Relaxed point defects in Bi2InTaO7 (Imma)

Each is one defect in a periodic cell, named by the atoms that it adds and removes. Nearby atoms may have rearranged, and its site needn't be the most stable one. Unless it was free, the lattice is the bulk crystal's, which may come from another functional.

Bi in place of one O atom (Bi17In8O55Ta8, charge -3), loosely relaxed in r2SCAN:
88
Lattice="7.4866 7.5775 0 7.4866 -7.5775 0 0 0 -10.688" pbc="T T T"
Bi 0.26 -0.161 -10.578
O 11.306 1.793 -10.566
Bi 7.601 -0.1 -10.356
O 12.663 -0.522 -9.568
O 5.275 -0.381 -9.613
O 5.137 -3.448 -9.471
O 2.315 -0.578 -9.523
O 9.856 -0.27 -9.415
O 5.297 3.854 -9.428
O 10.183 -3.308 -9.306
O 9.884 3.723 -9.284
O 7.503 5.588 -9.19
O 7.605 2.021 -9.081
O 7.586 -1.8 -8.962
Bi 7.917 -4.881 -8.528
Bi 12.767 1.45 -8.242
In 5.64 -1.885 -8.084
In 9.316 5.415 -8.078
In 5.652 5.628 -8.056
In 9.471 -1.849 -7.955
Bi 2.736 1.09 -7.888
Bi 9.422 2.031 -7.891
Bi 5.615 2.138 -7.919
O 3.719 -1.96 -7.154
O 11.343 -2.049 -6.92
O 0.915 -0.803 -6.777
O 13.332 -0.119 -6.797
O 6.387 4.096 -6.836
O 6.066 -0.245 -6.731
O 8.943 -0.26 -6.619
O 9.104 3.844 -6.582
O 6.022 -3.284 -6.508
O 11.548 2.166 -6.513
O 8.971 -3.269 -6.381
O 4.063 2.318 -6.307
O 7.47 -5.684 -5.727
O 7.505 1.891 -5.726
Bi 3.931 -3.481 -5.54
Ta 7.448 -0.022 -5.431
Ta 14.931 -0.031 -5.411
Bi 10.889 -3.503 -5.267
Ta 7.421 -3.826 -5.202
Bi 11.288 0.232 -5.209
Ta 7.451 3.817 -5.229
Bi 3.737 0.294 -5.045
O 7.41 -1.849 -4.552
O 7.304 5.698 -4.592
O 13.339 0.223 -4.17
O 1.477 0.272 -4.207
O 5.972 3.481 -4.086
O 5.953 -4.066 -3.986
O 5.955 0.265 -4.04
O 8.818 -4.07 -3.867
O 3.718 -1.662 -3.9
O 8.82 0.243 -3.923
O 8.874 3.647 -3.894
O 11.169 -1.549 -3.835
O 11.1 1.79 -3.652
O 3.671 1.866 -3.519
Bi 5.666 -1.682 -2.8
Bi 13.104 -1.822 -2.719
Bi 9.224 -1.573 -2.705
In 1.785 1.789 -2.655
In 12.979 1.825 -2.735
In 5.59 1.938 -2.644
In 9.241 1.921 -2.642
Bi 9.414 5.484 -2.553
O 7.368 -5.844 -1.737
O 5.003 0.097 -1.632
O 7.39 1.905 -1.591
O 12.631 0.063 -1.537
O 5.142 -4.119 -1.424
O 9.69 0.189 -1.392
O 5.298 3.717 -1.376
O 7.409 -1.501 -1.314
O 2.109 0.131 -1.302
O 9.67 3.584 -1.326
O 7.482 5.712 -1.315
O 9.6 -4.187 -1.196
O 11.104 -1.961 -0.873
O 3.659 -1.975 -0.783
Bi 7.399 -3.969 -0.577
Ta 11.216 -0.11 -0.171
Ta 3.809 -0.046 -0.151
Ta 3.795 -3.826 -0.067
Ta 11.17 -3.788 -0.106
Bi 7.291 3.689 -0.068
O 3.873 1.849 -0.023

Bi in place of one O atom (Bi17In8O55Ta8, charge +2, atomic moments summing to 0.7 μB), loosely relaxed in r2SCAN:
88
Lattice="7.4866 7.5775 0 7.4866 -7.5775 0 0 0 -10.688" pbc="T T T"
Ta 3.683 -0.024 -10.612
Bi 7.658 3.874 -10.5
Bi 7.503 0.057 -10.36
O 11.324 1.853 -10.079
O 3.688 1.872 -10.048
O 5.298 -0.242 -9.495
O 5.204 -3.364 -9.382
O 9.782 -3.287 -9.408
O 9.725 -0.218 -9.44
O 5.131 3.964 -9.353
Bi 7.532 -3.844 -9.293
O 12.557 -0.416 -9.305
O 9.796 3.926 -9.345
O 2.431 -0.372 -9.179
O 7.516 2.167 -8.953
O 7.527 5.484 -8.978
O 7.517 -1.685 -8.792
Bi 13.142 1.39 -8.17
Bi 5.436 2.121 -8.119
In 5.522 -1.763 -7.959
Bi 9.502 2.052 -8.019
In 9.543 -1.732 -7.908
Bi 1.761 1.438 -7.906
In 9.33 5.533 -7.899
In 5.673 5.553 -7.942
O 13.853 -0.223 -6.988
O 3.721 -1.929 -6.92
O 11.36 -1.725 -6.86
O 3.519 1.865 -6.753
O 11.559 1.742 -6.733
O 8.928 3.744 -6.664
O 5.986 3.752 -6.72
O 6.099 -3.397 -6.618
O 9.001 -3.397 -6.642
O 1.616 -0.282 -6.631
O 5.949 -0.193 -6.55
O 8.933 -0.102 -6.604
O 7.666 -5.72 -6.069
Ta 7.59 -3.804 -5.382
Bi 3.725 -0.166 -5.429
Bi 4.186 -3.86 -5.344
Ta 7.444 -0.088 -5.327
Bi 11.095 -0.013 -5.284
Ta 14.948 0.005 -5.311
O 7.45 1.834 -5.331
Ta 7.441 3.75 -5.325
O 7.402 5.676 -5.29
Bi 11.037 -3.903 -5.21
O 7.574 -1.95 -4.661
O 13.351 0.186 -4.268
O 6.069 -4.313 -4.156
O 9.016 -4.261 -4.083
O 3.831 -1.979 -3.993
O 1.425 0.013 -4.017
O 5.92 3.735 -3.981
O 11.114 -1.925 -3.855
O 6.065 0.122 -3.86
O 8.95 0.175 -3.918
O 3.847 1.866 -3.831
O 11.06 1.966 -3.786
O 8.704 3.8 -3.802
In 2.064 1.64 -2.772
In 12.884 1.693 -2.807
In 5.68 1.946 -2.702
In 9.228 1.987 -2.686
Bi 9.32 -1.48 -2.615
Bi 5.472 5.404 -2.553
Bi 9.452 5.472 -2.568
Bi 5.518 -1.461 -2.526
O 7.457 -6.013 -2.031
O 7.447 1.843 -1.569
Bi 7.487 -3.847 -1.532
O 4.821 0.333 -1.51
O 9.955 0.317 -1.46
O 5.168 -4.278 -1.356
O 5.064 3.576 -1.394
O 7.508 5.718 -1.363
O 9.741 -4.354 -1.287
O 12.772 0.222 -1.26
O 9.798 3.584 -1.29
O 7.402 -1.404 -1.207
O 2.109 0.218 -1.149
O 11.183 -1.919 -0.666
O 3.771 -1.916 -0.573
Bi 7.454 -7.464 -0.346
Ta 3.875 -3.835 -0.012
Ta 11.104 -3.833 -0.018
Ta 11.226 -0.042 -0.02

Bi in place of one O atom (Bi17In8O55Ta8, charge +4, atomic moments summing to 0.8 μB), loosely relaxed in r2SCAN:
88
Lattice="7.4866 7.5775 0 7.4866 -7.5775 0 0 0 -10.688" pbc="T T T"
Ta 3.599 0.031 -10.606
Ta 11.375 0.035 -10.625
Bi 7.476 3.671 -10.588
Bi 7.647 -0.097 -10.488
O 3.603 1.942 -9.993
O 11.349 1.932 -9.984
O 5.347 3.901 -9.513
O 9.619 3.897 -9.512
O 9.723 -0.138 -9.396
O 2.243 -0.463 -9.307
O 12.655 -0.477 -9.298
O 5.154 -0.135 -9.348
O 4.866 -3.294 -9.176
O 10.111 -3.279 -9.178
O 7.498 1.69 -9.128
O 7.493 -1.726 -8.982
O 7.475 5.486 -8.715
Bi 7.498 7.541 -8.452
Bi 5.568 -5.056 -8.191
Bi 9.427 -5.059 -8.206
Bi 5.491 1.758 -8.117
Bi 9.483 1.813 -8.08
In 5.394 5.365 -7.978
In 9.572 5.368 -7.985
In 5.662 -1.71 -7.92
In 9.309 -1.71 -7.894
O 3.807 -1.844 -6.874
O 11.155 -1.836 -6.866
O 3.455 1.982 -6.892
O 11.538 1.981 -6.88
O 6.087 -3.536 -6.781
O 8.856 -3.545 -6.803
O 6.013 0.039 -6.65
O 8.943 0.056 -6.661
O 8.913 3.814 -6.663
O 1.356 -0.522 -6.632
O 13.606 -0.519 -6.62
O 5.997 3.838 -6.609
O 7.487 -5.738 -5.865
Bi 3.48 -0.087 -5.471
Bi 11.511 -0.083 -5.466
Ta 7.486 3.81 -5.357
Ta 7.508 -3.833 -5.315
Ta 7.487 0 -5.295
Ta 7.487 -7.569 -5.179
Bi 3.839 -3.856 -5.224
O 7.497 -1.904 -5.151
O 7.475 1.932 -5.213
Bi 3.757 3.706 -5.224
O 7.487 5.653 -4.5
O 5.937 -3.986 -4.147
O 9.031 -3.99 -4.127
O 3.719 -1.834 -4.01
O 11.304 -1.84 -4.013
O 1.533 0.265 -4.038
O 13.451 0.272 -4.029
O 5.939 3.662 -3.962
O 9.011 3.653 -3.968
O 6.087 0.044 -3.857
O 8.916 0.043 -3.883
O 3.847 1.919 -3.821
O 11.14 1.934 -3.816
In 2.044 1.984 -2.77
In 12.942 2.002 -2.771
In 9.284 1.849 -2.732
In 5.696 1.856 -2.716
Bi 5.661 5.422 -2.732
Bi 9.327 5.403 -2.745
Bi 9.52 -1.605 -2.583
Bi 5.446 -1.564 -2.537
O 7.486 -5.462 -1.985
O 7.492 2.001 -1.607
O 5.052 3.533 -1.477
O 9.948 3.52 -1.492
O 7.506 -2.017 -1.41
O 4.977 0.27 -1.38
O 9.86 0.226 -1.332
O 12.682 0.496 -1.269
O 7.515 5.401 -1.281
O 5.318 -4.076 -1.168
O 9.666 -4.079 -1.184
O 2.208 0.486 -1.237
Bi 7.493 -7.468 -0.894
O 11.268 -1.864 -0.583
O 3.694 -1.866 -0.548
Bi 7.489 -3.884 -0.428
Ta 11.266 -3.748 -0.08
Ta 11.193 3.818 -0.074

Bi in place of one O atom (Bi17In8O55Ta8, charge -2, atomic moments summing to 0.8 μB), loosely relaxed in r2SCAN:
88
Lattice="7.4866 7.5775 0 7.4866 -7.5775 0 0 0 -10.688" pbc="T T T"
Bi 0.275 -0.18 -10.58
O 11.311 1.774 -10.566
O 3.823 1.8 -10.49
Bi 7.592 -0.112 -10.317
O 2.302 -0.606 -9.558
O 12.621 -0.554 -9.565
O 5.228 -0.407 -9.571
O 5.106 -3.451 -9.438
O 9.812 -0.269 -9.43
O 5.294 3.828 -9.403
O 10.154 -3.32 -9.294
O 9.872 3.725 -9.301
O 7.488 5.599 -9.16
O 7.603 2.064 -9.029
O 7.565 -1.787 -8.93
Bi 7.833 -4.794 -8.514
Bi 12.727 1.426 -8.25
In 5.618 -1.891 -8.056
In 9.31 5.414 -8.076
In 5.631 5.616 -8.05
In 9.463 -1.839 -7.952
Bi 2.615 1.085 -7.918
Bi 9.446 2.039 -7.903
Bi 5.674 2.181 -7.892
O 3.697 -1.971 -7.129
O 11.33 -2.017 -6.908
O 1.068 -0.586 -6.868
O 6.347 4.028 -6.87
O 13.377 -0.133 -6.821
O 6.035 -0.278 -6.679
O 8.946 -0.248 -6.612
O 9.081 3.843 -6.602
O 6.004 -3.27 -6.466
O 11.578 2.184 -6.491
O 3.904 2.401 -6.46
O 8.944 -3.227 -6.357
O 7.451 1.878 -5.79
O 7.461 -5.659 -5.73
Bi 3.943 -3.482 -5.526
Ta 14.964 0 -5.451
Ta 7.46 -0.032 -5.434
Bi 10.865 -3.493 -5.287
Ta 7.419 -3.804 -5.167
Bi 11.312 0.242 -5.211
Ta 7.463 3.796 -5.232
Bi 3.839 0.278 -5.076
O 7.314 5.691 -4.797
O 7.399 -1.839 -4.507
O 1.477 0.241 -4.219
O 13.37 0.206 -4.172
O 5.922 0.28 -4.051
O 5.963 3.497 -4.1
O 5.947 -4.053 -3.954
O 8.817 -4.092 -3.858
O 3.76 -1.586 -3.9
O 8.783 0.267 -3.907
O 8.851 3.626 -3.903
O 11.177 -1.506 -3.8
O 3.701 1.84 -3.572
O 11.113 1.777 -3.643
Bi 5.678 -1.688 -2.751
Bi 13.104 -1.804 -2.743
Bi 9.218 -1.555 -2.695
In 1.811 1.743 -2.699
In 12.993 1.807 -2.731
In 5.613 1.962 -2.66
In 9.259 1.929 -2.627
Bi 9.444 5.511 -2.54
O 7.394 -5.901 -1.763
O 5.046 0.16 -1.597
O 7.405 1.939 -1.588
O 12.621 0.031 -1.544
O 5.188 -4.156 -1.391
O 9.684 0.192 -1.393
O 7.422 -1.487 -1.271
O 2.146 0.094 -1.334
O 9.692 3.6 -1.329
O 5.278 3.688 -1.344
O 7.512 5.714 -1.315
O 9.669 -4.291 -1.206
O 11.066 -1.987 -0.854
O 3.728 -1.991 -0.84
Bi 7.449 -3.997 -0.666
Ta 3.832 -0.073 -0.16
Ta 11.205 -0.138 -0.171
Ta 3.813 -3.852 -0.062
Ta 11.164 -3.824 -0.074
Bi 7.3 3.683 -0.083

Bi in place of one Ta atom (Bi17In8O56Ta7, charge -2), loosely relaxed in r2SCAN:
88
Lattice="7.4866 7.5775 0 7.4866 -7.5775 0 0 0 -10.688" pbc="T T T"
Ta 3.724 -0.005 -10.595
Ta 11.242 -0.007 -10.606
Bi 7.482 -3.611 -10.472
Bi 7.488 -0.014 -10.296
O 3.734 1.865 -10.056
O 11.233 1.867 -10.063
O 7.486 -5.736 -9.634
O 5.396 -3.477 -9.457
O 9.579 -3.473 -9.462
O 5.305 -0.289 -9.438
O 9.662 -0.285 -9.442
O 7.488 2.299 -9.314
O 2.415 -0.345 -9.246
O 12.547 -0.34 -9.242
O 4.891 4.024 -9.13
O 10.087 4.033 -9.134
O 7.486 -1.865 -8.956
O 7.482 5.537 -8.933
Bi 1.81 1.697 -8.078
Bi 13.158 1.681 -8.086
Bi 5.502 2.238 -8.056
Bi 9.477 2.239 -8.067
In 5.505 -1.852 -7.999
In 9.464 -1.848 -7.999
In 5.701 5.658 -7.899
In 9.262 5.658 -7.898
O 3.661 -1.844 -6.922
O 11.303 -1.836 -6.919
O 3.647 1.965 -6.795
O 11.329 1.971 -6.793
O 7.484 -5.428 -6.738
O 1.622 -0.051 -6.703
O 13.352 -0.055 -6.704
O 6.021 3.831 -6.664
O 8.918 3.824 -6.682
O 9.043 -3.356 -6.609
O 5.946 -3.332 -6.589
O 6.055 -0.298 -6.591
O 8.908 -0.287 -6.602
Ta 7.5 -3.757 -5.49
O 7.47 1.886 -5.455
Bi 3.692 -0.128 -5.447
Bi 11.272 -0.12 -5.443
Ta 7.482 -0.01 -5.364
O 7.489 5.74 -5.357
Bi 4.049 -3.894 -5.281
Bi 10.959 -3.896 -5.287
Ta 7.485 3.887 -5.255
Bi 7.483 -7.275 -5.179
O 7.511 -1.988 -4.614
O 6.093 -4.561 -4.34
O 8.89 -4.559 -4.335
O 4.009 -1.942 -4.019
O 10.959 -1.942 -4.023
O 1.936 -0.168 -3.923
O 13.033 -0.168 -3.922
O 8.897 0.187 -3.868
O 6.051 3.818 -3.882
O 8.903 3.807 -3.879
O 6.105 0.171 -3.844
O 3.839 2.001 -3.727
O 11.147 2.013 -3.715
In 1.992 1.732 -2.724
In 12.992 1.737 -2.721
In 5.643 1.977 -2.687
In 9.338 1.977 -2.683
Bi 2.088 -1.938 -2.626
Bi 12.876 -1.935 -2.623
Bi 5.655 -1.517 -2.58
Bi 9.291 -1.52 -2.619
O 7.491 -6.065 -2.01
O 7.482 5.826 -1.92
O 7.49 1.989 -1.644
O 5.138 -4.241 -1.366
O 9.856 -4.246 -1.376
O 5.009 0.275 -1.441
O 9.958 0.261 -1.448
O 2.214 0.209 -1.185
O 12.759 0.217 -1.183
O 7.483 -1.57 -1.123
O 5.265 3.48 -1.112
O 9.719 3.486 -1.12
O 3.823 -1.92 -0.534
O 11.165 -1.922 -0.519
Bi 7.489 -7.496 -0.391
Bi 7.482 3.76 -0.233
Ta 3.872 -3.809 -0.028
Ta 11.102 -3.81 -0.025

Bi in place of one Ta atom (Bi17In8O56Ta7, charge -1, atomic moments summing to 0.9 μB), loosely relaxed in r2SCAN:
88
Lattice="7.4866 7.5775 0 7.4866 -7.5775 0 0 0 -10.688" pbc="T T T"
Ta 3.72 0.001 -10.596
Ta 11.249 0 -10.604
Bi 7.481 -3.617 -10.484
Bi 7.487 -0.016 -10.304
O 3.739 1.878 -10.081
O 11.231 1.879 -10.088
O 7.484 -5.707 -9.571
O 5.385 -3.47 -9.475
O 9.59 -3.466 -9.482
O 5.297 -0.298 -9.44
O 9.672 -0.297 -9.446
O 7.488 2.27 -9.28
O 2.409 -0.313 -9.238
O 12.556 -0.31 -9.235
O 4.913 4.021 -9.156
O 10.062 4.025 -9.158
O 7.486 -1.87 -8.965
O 7.482 5.542 -8.939
Bi 1.815 1.721 -8.062
Bi 13.15 1.705 -8.07
Bi 5.499 2.228 -8.072
Bi 9.476 2.229 -8.075
In 5.517 -1.866 -8.001
In 9.453 -1.863 -8.002
In 5.694 5.644 -7.917
In 9.271 5.644 -7.918
O 3.671 -1.844 -6.933
O 11.294 -1.838 -6.93
O 3.65 1.962 -6.761
O 11.323 1.968 -6.76
O 1.617 -0.07 -6.716
O 13.355 -0.074 -6.716
O 6.011 3.81 -6.674
O 8.93 3.808 -6.689
O 7.483 -5.514 -6.619
O 5.965 -3.396 -6.632
O 9.017 -3.415 -6.649
O 6.036 -0.313 -6.571
O 8.93 -0.304 -6.58
Ta 7.497 -3.747 -5.46
Bi 3.73 -0.138 -5.464
Bi 11.233 -0.13 -5.461
O 7.477 1.871 -5.476
Ta 7.484 -0.026 -5.352
O 7.486 5.705 -5.419
Bi 7.484 -7.36 -5.255
Bi 4.046 -3.909 -5.264
Bi 10.958 -3.913 -5.266
Ta 7.484 3.846 -5.274
O 7.505 -1.985 -4.635
O 6.087 -4.522 -4.312
O 8.893 -4.527 -4.311
O 3.956 -1.896 -4.003
O 11.016 -1.895 -4.005
O 1.779 -0.113 -3.938
O 13.193 -0.109 -3.936
O 8.894 0.18 -3.865
O 6.058 3.808 -3.891
O 8.895 3.802 -3.886
O 6.101 0.171 -3.848
O 3.831 1.979 -3.726
O 11.152 1.989 -3.718
In 1.972 1.751 -2.711
In 13.01 1.757 -2.707
In 5.645 1.977 -2.681
In 9.335 1.976 -2.682
Bi 2.061 -1.963 -2.61
Bi 12.909 -1.957 -2.607
Bi 5.636 -1.507 -2.564
Bi 9.323 -1.51 -2.587
O 7.491 -5.986 -1.928
O 7.485 5.791 -1.817
O 7.49 1.99 -1.634
O 5.124 -4.213 -1.385
O 9.868 -4.219 -1.396
O 5.02 0.284 -1.433
O 9.952 0.275 -1.439
O 2.214 0.206 -1.199
O 12.762 0.212 -1.197
O 5.274 3.533 -1.152
O 9.71 3.535 -1.16
O 7.485 -1.572 -1.145
O 3.805 -1.906 -0.553
O 11.179 -1.908 -0.548
Bi 7.49 -7.475 -0.361
Bi 7.484 3.762 -0.21
Ta 3.87 -3.797 -0.038
Ta 11.104 -3.797 -0.037

Bi in place of one In atom (Bi17In7O56Ta8, charge +2), loosely relaxed in r2SCAN:
88
Lattice="7.4866 7.5775 0 7.4866 -7.5775 0 0 0 -10.688" pbc="T T T"
Bi 7.2 -3.729 -10.661
Bi 0.257 -0.132 -10.514
Bi 7.72 -0.081 -10.461
O 3.884 1.872 -10.363
O 11.293 1.863 -10.279
O 5.291 -3.386 -9.497
O 2.25 -0.274 -9.475
O 5.268 4.057 -9.453
O 5.137 -0.318 -9.401
O 9.73 -0.266 -9.407
O 12.563 -0.33 -9.342
O 7.418 -5.629 -9.201
O 9.966 -3.638 -9.225
O 10 3.957 -9.209
O 7.438 1.979 -9.097
O 7.557 -1.887 -9.015
O 7.53 5.748 -9.008
Bi 13.008 1.656 -8.06
Bi 5.487 1.852 -8.097
In 1.94 -1.864 -8.031
In 5.668 -1.891 -7.976
In 9.477 -1.882 -8.003
In 5.672 5.599 -7.988
Bi 9.236 -5.405 -7.877
Bi 9.302 2.22 -7.899
O 3.802 -1.742 -6.992
O 11.332 -1.962 -6.918
O 13.634 -0.132 -6.877
O 8.824 -3.528 -6.759
O 6.176 -0.036 -6.835
O 8.818 4.067 -6.767
O 5.904 -3.631 -6.699
O 5.943 3.775 -6.721
O 1.569 -0.296 -6.587
O 9.072 -0.342 -6.569
O 3.677 1.923 -6.584
O 11.219 1.862 -6.59
O 7.558 -5.672 -6.064
O 7.779 1.902 -5.814
Bi 3.498 -0.095 -5.475
Ta 7.45 -7.54 -5.425
Ta 7.425 -3.786 -5.379
Ta 7.513 0.015 -5.428
Bi 3.997 3.81 -5.361
Bi 4.003 -3.886 -5.257
Bi 10.96 0.011 -5.269
Ta 7.493 3.782 -5.313
O 7.313 -1.896 -4.951
O 7.307 5.701 -5.038
O 5.921 -4.196 -4.16
O 1.459 0.315 -4.089
O 5.932 3.465 -4.147
O 8.723 -4.095 -3.965
O 9.016 0.114 -3.994
O 6.206 0.316 -3.965
O 13.611 0.282 -4.02
O 3.825 -1.898 -3.885
O 8.749 3.664 -3.865
O 11.3 -1.863 -3.77
O 11.138 1.913 -3.711
O 3.676 1.977 -3.559
Bi 13.239 -1.653 -2.772
Bi 5.74 -1.539 -2.807
Bi 9.298 -5.704 -2.673
In 9.259 1.855 -2.67
In 13.019 1.89 -2.662
In 5.599 1.964 -2.633
Bi 9.467 -1.806 -2.456
Bi 9.511 5.446 -2.495
O 7.462 -5.692 -1.734
O 7.429 1.96 -1.588
O 5.04 0.135 -1.545
O 12.535 0.08 -1.5
O 9.831 -4.097 -1.378
O 9.883 3.515 -1.404
O 5.302 -4.073 -1.278
O 9.656 0.196 -1.312
O 2.197 0.278 -1.323
O 5.299 3.715 -1.339
O 7.488 -1.8 -1.206
O 7.59 5.691 -1.243
O 3.592 -1.921 -0.654
O 10.997 -1.924 -0.604
Bi 7.217 3.731 -0.085
Ta 3.781 -3.793 -0.017
Ta 11.224 -3.792 -0.013
Ta 3.796 -0.035 -0.032
Ta 11.236 -0.019 -0.009

In in place of one O atom (Bi16In9O55Ta8, charge +1), loosely relaxed in r2SCAN:
88
Lattice="7.4866 7.5775 0 7.4866 -7.5775 0 0 0 -10.688" pbc="T T T"
Ta 3.753 -3.74 -10.682
Ta 11.222 -3.741 -10.681
Ta 3.622 0.038 -10.686
Ta 11.351 0.038 -10.685
Bi 7.489 -0.085 -10.438
Bi 7.487 3.809 -10.262
O 3.724 1.949 -10.098
O 11.25 1.95 -10.097
O 5.265 4.103 -9.478
O 9.711 4.105 -9.478
O 5.218 -0.147 -9.365
O 9.753 -0.145 -9.366
O 5.079 -3.363 -9.294
O 9.899 -3.361 -9.292
O 2.379 -0.399 -9.31
O 12.591 -0.398 -9.307
In 7.488 -7.457 -9.174
O 7.487 -1.71 -8.927
O 7.486 1.573 -8.919
O 7.485 5.593 -8.763
Bi 5.568 -5.289 -8.111
Bi 9.406 -5.287 -8.109
Bi 5.466 1.674 -8.036
Bi 9.506 1.677 -8.033
In 2.009 -2.009 -7.918
In 12.962 -2.011 -7.917
In 5.651 -1.785 -7.904
In 9.324 -1.782 -7.903
O 3.823 -1.893 -6.859
O 11.148 -1.898 -6.855
O 6.05 -3.636 -6.808
O 8.88 -3.63 -6.831
O 6.005 0.029 -6.688
O 8.966 0.031 -6.687
O 3.484 1.802 -6.683
O 11.49 1.791 -6.69
O 1.459 -0.408 -6.571
O 13.513 -0.413 -6.569
O 5.998 3.929 -6.608
O 8.959 3.929 -6.621
O 7.484 -5.692 -5.905
O 7.482 -1.895 -5.375
O 7.481 1.935 -5.396
Ta 7.491 3.854 -5.377
Ta 7.485 -7.561 -5.289
Bi 3.786 -3.811 -5.286
Ta 7.493 -3.83 -5.346
Bi 3.404 -0.025 -5.331
Ta 7.485 0.018 -5.295
Bi 11.565 -0.026 -5.329
Bi 3.765 3.758 -5.271
O 7.489 5.694 -4.626
O 5.951 -3.902 -4.15
O 9.016 -3.903 -4.147
O 1.502 0.42 -4.066
O 13.471 0.419 -4.065
O 3.68 -1.996 -3.88
O 11.296 -1.992 -3.873
O 6.093 0.02 -3.891
O 8.882 0.019 -3.895
O 6.014 3.619 -3.938
O 8.93 3.61 -3.926
O 3.871 1.931 -3.794
O 11.106 1.936 -3.8
In 5.435 -5.495 -2.777
In 9.538 -5.494 -2.779
In 5.719 1.831 -2.674
In 9.259 1.829 -2.677
Bi 5.632 5.282 -2.62
Bi 9.342 5.276 -2.628
Bi 5.478 -1.666 -2.524
Bi 9.493 -1.669 -2.527
O 7.487 -5.383 -2.008
O 7.488 1.955 -1.56
O 4.942 3.499 -1.502
O 10.037 3.497 -1.505
O 5.128 0.209 -1.353
O 9.844 0.206 -1.353
Bi 7.489 -7.561 -1.337
O 7.486 -2.026 -1.294
O 2.289 0.541 -1.284
O 12.684 0.54 -1.283
O 5.345 -4.005 -1.213
O 9.631 -4.005 -1.214
O 7.491 5.155 -1.176
O 3.707 -1.848 -0.653
O 11.27 -1.848 -0.653
Bi 7.486 -3.918 -0.357

In in place of one O atom (Bi16In9O55Ta8, charge +3), loosely relaxed in r2SCAN:
88
Lattice="7.4866 7.5775 0 7.4866 -7.5775 0 0 0 -10.688" pbc="T T T"
Ta 11.319 -0.001 -10.67
Bi 7.166 -3.542 -10.599
Ta 3.618 -0.009 -10.63
Bi 7.402 4.069 -10.376
O 11.253 1.937 -10.051
O 3.734 1.964 -10.143
O 5.367 4.087 -9.477
O 5.211 -3.383 -9.412
O 9.684 -0.109 -9.386
O 9.793 4.055 -9.429
O 10.125 -3.253 -9.319
O 2.302 -0.385 -9.292
O 5.107 -0.172 -9.309
O 7.5 1.931 -9.297
O 12.467 -0.441 -9.25
O 7.488 -1.959 -9.035
O 7.488 5.6 -8.746
Bi 9.546 -5.138 -8.265
Bi 5.434 -5.353 -8.174
In 0.124 0.119 -8.25
Bi 5.556 1.667 -8.151
Bi 9.439 1.778 -8.113
In 9.314 -1.752 -7.972
In 2.07 -2.088 -7.926
In 12.899 -2.055 -7.903
In 5.689 -1.812 -7.937
O 8.787 -3.645 -6.891
O 3.871 -1.905 -6.877
O 3.549 1.883 -6.868
O 5.949 -3.741 -6.776
O 11.096 -1.892 -6.817
O 6.19 -0.005 -6.816
O 11.377 1.807 -6.764
O 9.028 0.028 -6.696
O 8.845 3.899 -6.681
O 13.701 -0.496 -6.604
O 1.443 -0.49 -6.549
O 5.926 3.934 -6.547
O 7.519 -5.776 -5.68
Ta 7.521 -3.863 -5.369
O 7.43 -1.926 -5.357
Bi 3.384 -0.059 -5.43
O 7.438 1.905 -5.37
Ta 7.503 3.793 -5.351
Bi 3.977 -3.838 -5.299
Bi 11.093 -0.07 -5.317
Ta 7.484 -0.025 -5.305
Bi 3.938 3.702 -5.275
Ta 14.869 -0.047 -5.114
O 7.499 5.617 -4.466
O 5.938 -3.935 -4.145
O 9.079 -0.032 -4.063
O 8.891 -3.87 -4.023
O 3.668 -1.896 -3.983
O 1.559 0.158 -4.013
O 5.891 3.641 -3.965
O 11.222 -1.991 -3.893
O 6.185 0.016 -3.862
O 13.444 0.186 -3.902
O 8.893 3.574 -3.92
O 3.809 1.878 -3.81
O 11.195 1.903 -3.801
In 9.339 1.789 -2.781
In 1.974 1.943 -2.792
Bi 9.295 5.415 -2.782
In 5.527 -5.562 -2.745
In 5.65 1.866 -2.712
Bi 5.634 5.485 -2.695
Bi 9.465 -1.986 -2.557
Bi 5.434 -1.629 -2.537
O 7.499 -5.663 -2.007
O 7.513 1.753 -1.743
O 9.946 3.469 -1.505
O 9.923 -4.017 -1.431
O 5.013 0.251 -1.406
O 5.339 3.588 -1.355
O 7.398 -1.954 -1.264
O 9.725 0.226 -1.288
O 5.324 -4.008 -1.222
O 2.174 0.46 -1.209
O 12.705 0.509 -1.21
O 7.472 5.85 -1.246
O 11.281 -1.84 -0.762
Bi 7.518 -7.251 -0.569
O 3.694 -1.864 -0.615
Bi 7.72 0.202 -0.157
Ta 3.841 3.823 -0.123
Ta 11.152 3.795 -0.107
